Relaxed structures: amorphous Hf74Zr9Te17 oxide

A learned potential made each cell by melting and quenching, and DFT then relaxed it at 0 K.

A cell of the glass, with its volume free (Hf25O68Te6Zr3), relaxed in r2SCAN+rVV10:
102
Lattice="11.1902 0 0 0 11.1902 0 0 0 11.1902" pbc="T T T"
O 2.11 10.029 0.111
Zr 2.632 4.565 0.375
Hf 2.762 0.72 0.468
O 10.188 2.899 0.478
O 4.662 4.911 0.498
O 1.031 5.778 0.507
O 3.553 7.337 0.557
Te 6.043 0.377 0.789
O 8.386 0.761 0.751
O 8.443 8.881 0.972
O 2.347 2.701 1.058
Hf 8.248 2.732 1.461
O 6.52 6.134 1.51
O 10.814 10.002 1.52
O 6.279 2.034 1.624
O 4.373 11.046 1.737
Hf 0.44 2.319 1.815
Hf 8.231 7.083 1.885
Hf 4.559 6.31 2.062
Hf 8.895 10.583 2.052
O 1.744 0.643 2.26
O 6.765 10.453 2.335
O 2.772 5.316 2.37
Hf 0.869 6.159 2.492
O 9.94 6.354 2.525
O 10.261 1.115 2.663
O 8.454 4.169 2.747
O 1.335 8.038 2.679
O 0.18 3.992 2.8
Hf 1.249 9.984 2.888
O 5.244 7.976 3.006
Hf 5.111 9.945 3.475
O 8.039 1.497 3.568
O 5.176 5.352 3.778
O 7.756 7.895 3.812
O 3.108 9.802 3.962
Hf 9.744 4.796 4.117
O 8.998 10.247 4.097
O 0.384 5.882 4.515
Hf 9.928 0.835 4.621
O 0.339 10.532 4.573
O 5.698 0.35 4.7
Hf 6.219 6.826 4.748
O 3.168 6.855 4.691
O 9.998 2.911 4.866
Te 6.853 1.777 4.986
O 7.861 5.541 5.039
Te 3.676 5.095 5.219
O 5.245 8.837 5.36
Hf 8.528 8.887 5.543
Hf 3.132 8.625 5.658
O 9.711 7.375 6.032
O 8.349 1.162 6.105
O 5.062 5.797 6.272
O 1.159 8.377 6.26
O 10.952 1.047 6.382
O 10.14 4.933 6.446
Hf 0.334 6.512 6.381
O 2.203 5.399 6.617
O 7.12 7.517 6.609
O 7.223 10.141 6.554
Hf 0.466 10.365 6.672
O 2.587 10.541 6.737
Hf 10.008 2.895 6.902
O 9.702 9.935 6.944
O 8.065 3.645 7.067
Hf 8.3 5.779 7.068
O 3.939 8.299 7.492
Hf 5.858 8.999 7.481
O 3.659 3.005 7.768
O 0.592 2.959 7.867
Zr 8.323 11.086 8.14
Hf 2.158 4.167 8.235
O 4.867 10.824 8.171
O 0.637 5.958 8.484
O 6.831 1.351 8.568
O 9.349 6.926 8.609
Te 2.975 10.33 8.629
O 9.4 1.732 8.655
O 0.855 10.303 8.694
O 7.271 5.308 8.779
Hf 4.811 1.809 8.899
Hf 7.689 3.243 9.016
O 7.248 9.372 8.967
O 9.77 4.132 9.136
O 2.809 0.914 9.279
O 5.72 3.491 9.521
O 3.185 5.445 9.598
O 5.407 7.138 9.726
Hf 11.003 2.457 9.839
O 9.472 10.38 9.782
Te 10.499 5.921 9.865
Te 3.54 7.308 9.882
O 1.408 3.653 10.089
Zr 8.681 8.43 10.087
O 10.725 8.128 10.414
Hf 6.4 5.373 10.664
Hf 0.18 10.043 10.702
O 4.576 1.358 10.876
O 0.617 0.984 10.987
O 8.195 6.635 11.007
O 7.711 3.815 11.063

A cell of the glass, with its volume free (Hf25O68Te6Zr3), relaxed in r2SCAN+rVV10:
102
Lattice="10.8048 0 0 0 10.8048 0 0 0 10.8048" pbc="T T T"
O 5.226 6.338 0.093
Hf 6.633 1.947 0.224
O 7.962 0.166 0.299
O 0.131 7.49 0.408
O 0.293 10.383 0.588
Hf 1.236 3.067 0.725
O 2.34 9.05 0.811
O 10.214 2.245 0.94
Hf 9.294 6.402 0.871
O 5.372 0.553 1.044
O 7.544 7.465 1.037
O 5.732 3.69 1.111
Hf 3.552 7.37 1.093
O 1.974 5.937 1.215
Te 6.337 9.743 1.262
O 2.091 1.3 1.487
Hf 9.45 0.473 1.57
Hf 6.402 5.573 1.619
O 3.178 3.653 1.657
Hf 0.644 8.704 1.932
O 4.818 8.762 1.888
O 7.891 2.005 2.058
O 8.42 4.995 2.229
O 4.488 6.057 2.376
O 0.537 3.971 2.527
O 9.623 9.469 2.571
Hf 9.421 3.185 2.682
Te 4.215 2.666 2.926
O 10.274 6.685 2.86
O 2.217 7.71 2.976
Hf 1.363 5.73 3.133
O 10.263 1.401 3.414
O 6.714 6.487 3.403
O 1.011 9.98 3.601
O 5.246 3.949 3.869
Hf 8.571 6.085 4.113
O 2.791 2.634 4.261
O 2.906 5.338 4.341
Hf 4.909 5.961 4.382
Te 6.194 9.087 4.369
Hf 1.3 1.074 4.484
O 9.004 4.059 4.491
O 8.157 10.568 4.529
O 5.538 0.031 4.561
O 4.485 8.054 4.631
Hf 9.993 9.553 4.734
O 8.53 8.034 4.809
Hf 2.491 8.819 4.812
O 0.548 7.981 5.03
Te 7.212 1.285 5.135
O 2.802 10.718 5.144
O 0.703 5.073 5.384
O 6.75 5.941 5.687
O 0.204 0.112 5.937
O 0.744 2.622 5.923
Zr 2.415 4.096 6.021
O 8.816 1.932 6.077
O 9.346 6.057 6.065
O 6.454 8.795 6.242
Hf 9.877 3.877 6.339
O 4.325 5.378 6.323
O 2.555 7.746 6.554
Hf 0.53 6.777 6.717
O 6.976 0.471 6.844
O 5.561 2.767 6.848
Hf 7.973 7.484 6.81
O 9.867 8.536 7.028
Hf 6.122 4.669 7.163
O 2.658 2.394 7.456
O 8.016 3.803 7.452
O 2.045 5.412 7.606
Hf 0.706 1.327 7.773
Hf 3.674 6.711 7.917
O 10.445 5.24 8.041
O 4.216 10.649 7.978
Hf 8.221 1.673 8.121
Hf 4.444 1.781 8.143
O 10.138 2.728 8.151
O 7.341 6.013 8.182
Zr 5.99 9.825 8.187
O 9.616 0.253 8.332
O 5.29 7.777 8.34
O 7.75 8.657 8.481
O 0.777 7.6 8.593
O 1.134 10.194 8.596
O 4.807 4.945 8.701
Te 10.288 9.196 8.86
O 6.439 0.945 9.112
Hf 8.846 4.675 9.216
O 9.068 6.818 9.694
O 1.257 1.686 9.831
O 8.025 2.84 9.838
Hf 6.916 7.229 9.817
Zr 1.056 5.986 9.851
O 3.015 6.766 9.865
O 4.629 2.548 9.988
O 2.18 4.18 10.088
O 5.976 9.127 10.306
Hf 4.14 4.413 10.545
Te 2.102 0.113 10.736
O 7.534 5.278 10.684
O 10.373 4.776 10.781

A cell of the glass, with its volume free (Hf25O66Te5Zr3), relaxed in r2SCAN+rVV10:
99
Lattice="10.9473 0 0 0 10.9473 0 0 0 10.9473" pbc="T T T"
Hf 7.144 5.398 0.013
O 7.234 7.491 0.01
O 5.045 5.928 0.188
O 2.563 7.02 0.204
O 5.456 0.288 0.362
O 10 7.647 0.495
O 10.199 2.129 0.862
O 0.319 4.975 1.068
O 4.808 8.606 1.053
O 2.758 0.022 1.15
O 6.745 3.792 1.189
Te 1.166 9.877 1.354
Hf 4.756 4.08 1.73
O 8.275 5.616 1.716
O 3.911 2.255 1.831
Te 5.733 10.105 1.82
O 2.951 4.987 1.879
Hf 3.624 7.046 2.093
Hf 9.228 7.281 2.245
O 0.736 0.383 2.452
O 2.204 8.728 2.454
Hf 10.24 1.867 2.804
O 5.281 5.955 2.758
O 10.645 9.028 2.797
O 8.772 0.5 2.851
O 1.286 2.817 2.873
Hf 1.167 4.901 3.016
O 4.571 0 3.112
Hf 2.633 1.329 3.068
Hf 7.685 4.165 3.112
O 10.799 6.475 3.102
O 9.574 3.67 3.234
O 8.107 8.53 3.339
O 5.724 3.432 3.452
O 2.337 6.537 3.635
O 4.637 8.305 3.745
Hf 9.237 10.015 4.087
Hf 0.982 8.009 4.158
O 7.751 5.819 4.281
O 2.153 10.822 4.427
Hf 5.88 6.877 4.488
O 3.635 1.997 4.807
Hf 5.68 1.953 4.813
O 7.667 2.458 4.777
O 10.432 1.05 4.897
Hf 3.936 9.87 4.929
O 0.968 4.45 5.016
O 10.819 9.473 5.423
O 5.642 0.004 5.499
O 10.678 7.032 5.48
O 2.35 8.575 5.594
O 7.176 7.875 5.732
O 5.01 5.737 5.757
O 8.188 10.572 5.759
Hf 8.748 6.57 6.012
Hf 8.875 1.561 6.119
Hf 1.013 0.074 6.171
O 9.885 3.299 6.538
O 5.418 2.847 6.586
O 4.798 8.812 6.552
O 1.481 2.102 6.771
Te 0.65 4.101 6.799
Hf 6.693 9.528 6.844
O 3.095 10.915 6.766
O 7.534 5.234 6.928
Zr 3.521 2.033 7.126
Hf 0.274 7.908 7.291
Hf 5.532 4.825 7.392
O 10.153 5.563 7.36
O 9.089 7.995 7.461
O 10.045 0.58 7.606
Hf 3.076 8.891 7.695
O 7.836 2.415 7.764
O 1.111 9.714 7.797
O 2.076 7.186 7.889
O 3.662 4.044 8.032
O 6.712 0.089 8.181
Hf 8.757 4.287 8.309
O 4.825 6.343 8.663
O 6.821 8.414 8.651
O 4.22 1.358 8.851
Te 6.73 1.647 9.153
O 10.201 3.179 9.211
O 6.771 4.285 9.211
O 10.818 7.527 9.205
O 4.025 9.133 9.385
Te 10.042 0.547 9.508
Hf 8.778 7.903 9.549
O 1.474 4.942 9.715
Hf 3.481 5.157 9.752
O 8.809 5.741 9.765
O 9.268 9.823 9.766
Hf 5.386 7.861 9.968
O 8.36 1.269 10.093
O 1.809 1.958 10.346
O 4.175 3.534 10.68
Hf 0.698 6.54 10.709
Zr 3.661 1.485 10.793
Zr 0.441 3.306 10.778

A cell of the glass, with its volume free (Hf25O68Te6Zr3), relaxed in r2SCAN+rVV10:
102
Lattice="10.9557 0 0 0 10.9557 0 0 0 10.9557" pbc="T T T"
Hf 4.648 10.907 0.027
Hf 1.2 9.428 0.075
Te 3.786 7.242 0.253
O 9.808 2.669 0.363
O 6.709 4.304 0.545
Hf 7.082 8.417 0.506
O 8.2 6.668 0.625
Hf 7.814 2.539 0.736
O 10.751 5.228 0.852
O 5.568 6.892 0.902
O 3.698 1.475 0.982
O 1.237 3.126 1.026
Hf 4.819 3.301 1.08
Hf 10.133 7.106 1.119
O 3.075 5.494 1.221
O 8.951 9.105 1.347
O 6.178 10.226 1.297
O 1.209 10.743 1.675
Hf 9.96 10.847 1.727
O 0.739 8.342 1.825
O 8.397 1.051 2.091
Zr 2.038 1.643 2.146
O 6.225 2.361 2.221
Hf 7.027 5.666 2.215
Hf 10.627 3.837 2.324
O 8.503 3.892 2.313
O 3.405 8.907 2.372
O 5.171 4.844 2.481
O 3.345 3.24 2.806
O 7.171 7.643 2.778
Hf 6.592 0.491 2.885
O 10.894 1.844 2.908
Te 3.237 5.138 3.123
O 9.774 6.688 3.097
O 1.214 4.871 3.338
Zr 1.52 9.357 3.557
O 10.354 10.109 3.55
O 4.791 10.922 3.623
Te 4.728 9.006 3.747
O 1.978 0.651 3.898
Hf 8.577 8.362 4.113
O 7.19 5.14 4.173
O 7.514 10.166 4.168
Hf 8.189 3.349 4.407
O 10.031 4.151 4.366
O 1.66 7.332 4.524
O 6.591 1.731 4.675
Hf 0.132 0.926 4.812
Hf 0.022 6.039 4.758
O 3.279 9.252 4.907
O 9.126 1.485 5.124
O 4.706 6.871 5.148
O 10.187 7.795 5.287
O 5.016 3.998 5.358
O 7.535 7.434 5.532
O 0.879 10.095 5.486
Te 4.85 2.199 5.566
Zr 6.232 5.799 6.019
Hf 7.637 0.26 6.058
Hf 3.012 7.527 6.163
O 7.802 3.84 6.257
O 8.895 9.641 6.313
O 0.925 1.889 6.423
O 10.606 5.445 6.76
O 2.835 5.634 6.812
Hf 10.789 9.107 6.855
O 5.956 1.66 7.011
O 6.496 9.832 7.054
O 1.249 7.749 7.316
O 5.834 7.365 7.549
Hf 7.827 8.101 7.518
O 3.5 8.934 7.501
O 3.183 2.714 7.723
Hf 9.099 4.415 7.664
O 7.792 5.968 7.75
Te 1.967 1.186 7.841
O 5.38 4.772 7.782
O 8.366 0.893 7.85
O 0.102 10.746 8.05
O 9.746 7.881 8.161
Hf 3.361 4.647 8.375
Hf 5.163 9.018 8.405
O 10.042 2.9 8.615
Hf 0.287 6.539 8.603
Hf 6.707 1.506 8.926
O 5.256 0.078 9.107
O 7.371 3.517 9.103
Hf 9.929 0.992 9.228
O 1.567 4.971 9.283
O 1.131 1.865 9.419
O 9.893 5.262 9.395
Te 6.288 5.094 9.48
O 3.933 6.514 9.492
O 7.325 8.645 9.487
O 4.639 4.079 10.084
Hf 0.202 3.777 10.235
O 8.167 0.988 10.296
O 0.401 7.662 10.34
O 2.837 10.225 10.386
O 4.978 8.819 10.523
O 10.57 10.619 10.71
O 5.902 1.85 10.796

A cell of the glass, with its volume free (Hf25O68Te6Zr3), relaxed in r2SCAN+rVV10:
102
Lattice="10.9654 0 0 0 10.9654 0 0 0 10.9654" pbc="T T T"
Hf 9.285 9.728 0.294
O 6.521 2.504 0.376
O 5.681 6.144 0.618
Hf 2.124 8.744 0.578
O 2.105 10.791 0.605
Hf 4.155 0.06 0.676
Hf 6.851 4.416 0.796
O 8.942 3.798 0.997
O 10.935 5.794 1.215
Hf 7.156 7.588 1.23
O 1.834 2.702 1.415
O 3.374 7.146 1.398
O 4.62 3.66 1.628
Te 2.813 4.271 1.587
O 10.411 10.726 1.676
O 8.089 9.249 1.775
O 7.858 5.866 1.985
O 1.018 8.678 2.305
O 3.625 9.579 2.303
O 4.127 1.015 2.41
Te 8.502 1.757 2.388
Hf 9.681 5.018 2.561
O 5.831 8.219 2.7
O 6.624 0.921 2.941
O 7.216 3.34 3.02
O 9.994 2.915 3.143
Te 4.04 7.858 3.104
Hf 5.225 2.486 3.258
Te 0.005 9.95 3.269
O 1.194 0.545 3.428
O 9.883 7.081 3.589
O 8.92 0.507 3.826
O 0.598 4.712 3.761
Hf 3.17 0.12 3.996
O 5.025 4.432 4.089
O 3.088 2.413 4.176
Zr 0.819 2.575 4.189
Hf 7.151 10.548 4.397
O 8.754 5.109 4.51
O 2.574 9.209 4.483
Te 1.187 6.251 4.749
O 8.053 8.824 4.677
Zr 6.866 4.395 4.989
O 2.843 5.465 5.016
O 5.029 10.78 5
Te 8.746 7.072 5.139
O 6.822 6.541 5.165
O 5.551 2.446 5.339
O 10.625 1.772 5.548
Zr 3.753 3.755 5.785
O 4.271 7.846 5.939
O 2.269 0.267 5.963
O 7.431 0.646 6.068
O 1.588 3.214 6.089
O 0.366 5.74 6.356
O 7.867 3.422 6.518
Hf 2.956 9.253 6.473
O 5.508 4.786 6.707
Hf 5.39 0.892 6.878
Hf 9.043 1.733 6.852
Hf 5.657 6.905 6.936
O 3.727 2.141 7.194
O 1.287 8.648 7.235
Hf 1.137 1.347 7.253
O 10.316 0.153 7.37
Hf 1.003 4.403 7.74
O 6.731 8.469 7.653
O 4.218 10.273 7.685
O 10.539 2.899 7.842
O 2.996 4.67 7.791
O 7.479 6.062 7.836
Hf 6.91 4.149 8.271
O 6.503 0.011 8.355
O 5.762 2.407 8.488
Hf 10.936 9.488 8.474
O 10.212 7.411 8.567
O 4.581 7.367 8.671
O 8.31 2.39 8.812
O 1.293 0.113 8.944
O 1.811 2.668 8.871
Hf 8.21 7.661 8.922
Hf 3.885 3.183 9.024
Hf 5.45 9.357 9.12
O 8.988 9.559 9.152
O 5.21 4.728 9.461
O 10.925 4.924 9.469
Hf 6.98 1.177 9.951
Hf 9.633 3.443 10.019
O 7.86 4.702 9.992
Hf 4.095 6.361 10.317
O 2.004 7.076 10.282
O 6.709 8.173 10.274
O 3.688 1.639 10.42
Hf 10.946 6.733 10.422
Hf 1.544 1.447 10.549
O 0.267 8.958 10.545
O 3.865 9.172 10.535
O 2.995 4.573 10.678
O 10.68 2.019 10.758
O 5.871 10.651 10.774
O 8.523 0.515 10.908
O 9.006 7.478 10.924

A cell of the glass, with its volume free (Hf25O68Te6Zr3), relaxed in r2SCAN+rVV10:
102
Lattice="10.8967 0 0 0 10.8967 0 0 0 10.8967" pbc="T T T"
Te 8.777 0.95 0.037
O 1.139 8.322 0.159
O 4.99 2.538 0.318
O 1.927 1.043 0.375
Hf 7.692 8.655 0.458
O 10.649 5.868 0.554
O 0.531 3.603 0.715
O 7.308 1.864 0.884
O 8.334 4.366 0.861
O 5.857 9.524 1.04
O 9.588 8.046 1.25
Te 1.551 5.071 1.41
O 5.597 4.541 1.519
Te 1.791 9.314 1.567
O 8.326 10.254 1.662
O 4.45 0.674 1.818
O 9.744 1.954 1.798
O 7.08 7.097 1.759
O 0.392 10.587 1.826
Zr 0.885 1.91 1.952
Zr 8.953 6.14 2.046
O 2.6 3.381 2.072
Hf 4.572 2.876 2.331
Hf 8.179 3.079 2.592
O 4.232 7.687 2.675
Hf 4.642 9.705 2.703
Hf 5.603 6.146 2.823
Hf 9.761 9.461 2.763
O 10.011 4.721 3.139
O 1.017 8.4 3.058
O 6.407 2.317 3.301
O 7.632 4.958 3.462
O 9.068 7.823 3.739
O 1.272 1.662 3.836
O 2.924 10.164 3.843
O 4.804 4.592 3.952
O 4.191 1.766 4.221
O 5.695 9.832 4.267
O 8.893 2.483 4.443
O 9.706 10.41 4.507
O 6.106 6.81 4.643
Te 5.888 1.226 4.965
Hf 2.217 8.536 4.997
Hf 9.354 4.537 5.117
Hf 2.484 0.967 5.228
O 2.147 6.697 5.588
O 0.397 4.589 5.73
Hf 5.741 5.036 5.741
Hf 9.228 8.412 5.69
Hf 9.513 1.038 5.837
O 9.647 6.419 5.922
Hf 5.888 8.39 5.89
O 0.381 8.523 5.917
O 7.563 9.49 5.903
O 3.954 8.641 6.143
O 5.967 2.789 6.179
O 4.426 0.638 6.427
O 0.529 1.201 6.419
O 7.637 4.615 6.363
O 2.173 10.175 6.408
O 2.662 2.524 6.568
O 9.648 3.041 6.802
Hf 0.614 6.453 6.836
Hf 0.866 3.292 7.142
O 5.982 6.679 7.092
O 9.622 10.141 7.077
O 7.92 1.023 7.205
O 4.472 4.568 7.194
Hf 4.429 2.49 7.721
Hf 7.769 3.003 7.715
O 8.35 7.897 7.672
O 5.883 9.513 7.725
Hf 0.599 9.892 7.697
O 1.775 5.109 7.818
Hf 3.947 9.975 7.859
Hf 7.838 9.914 8.116
O 0.548 8.027 8.374
Hf 7.273 6.478 8.654
O 10.339 5.821 8.825
O 3.731 7.537 8.814
O 6.135 2.828 8.873
Zr 3.475 5.271 8.868
O 2.19 10.333 8.921
O 4.406 0.853 8.979
O 0.337 3.166 9.089
O 7.988 4.615 9.059
O 10.876 0.411 9.184
O 3.378 3.359 9.189
Te 1.646 1.294 9.442
O 8.742 2.483 9.697
O 5.573 5.516 9.745
O 6.386 8.061 9.768
O 9.034 9.213 9.792
O 7.185 0.052 9.934
Hf 9.897 4.331 10.092
Hf 10.329 7.525 10.067
O 4.258 9.708 10.076
O 8.413 6.782 10.412
Te 4.598 7.896 10.45
Hf 6.463 3.894 10.636
Hf 5.333 0.55 10.832
O 2.588 5.529 10.828
